Relaxed crystal structures

TiCu5In2 (P4/mmm), relaxed in r2SCAN:
{"group": "P4/mmm", "cell": {"a": 4.339, "c": 6.161}, "sites": [["Ti", "1a", 0, 0, 0], ["Cu", "1d", 0.5, 0.5, 0.5], ["In", "1b", 0, 0, 0.5], ["In", "1c", 0.5, 0.5, 0], ["Cu", "4i", 0, 0.5, 0.2561]]}

HfTiIn5 (Cmmm), relaxed in r2SCAN:
{"group": "Cmmm", "cell": {"a": 14.463, "b": 14.327, "c": 3.032}, "sites": [["Hf", "4h", 0.1812, 0, 0.5], ["Ti", "4j", 0, 0.3213, 0.5], ["In", "2a", 0, 0, 0], ["In", "2b", 0.5, 0, 0], ["In", "8p", 0.1125, 0.1798, 0], ["In", "8p", 0.3253, 0.1167, 0]]}

TiCrIn5 (Cmmm), relaxed in r2SCAN:
{"group": "Cmmm", "cell": {"a": 14.131, "b": 14.176, "c": 3.029}, "sites": [["Cr", "4h", 0.179, 0, 0.5], ["Ti", "4j", 0, 0.3187, 0.5], ["In", "2a", 0, 0, 0], ["In", "2b", 0.5, 0, 0], ["In", "8p", 0.1168, 0.1793, 0], ["In", "8p", 0.3211, 0.1148, 0]]}

TiCrIn5 (Cmmm), relaxed in revTPSS:
{"group": "Cmmm", "cell": {"a": 13.951, "b": 13.913, "c": 2.969}, "sites": [["Cr", "4h", 0.1783, 0, 0.5], ["Ti", "4j", 0, 0.3186, 0.5], ["In", "2a", 0, 0, 0], ["In", "2b", 0.5, 0, 0], ["In", "8p", 0.1175, 0.1784, 0], ["In", "8p", 0.3204, 0.1142, 0]]}
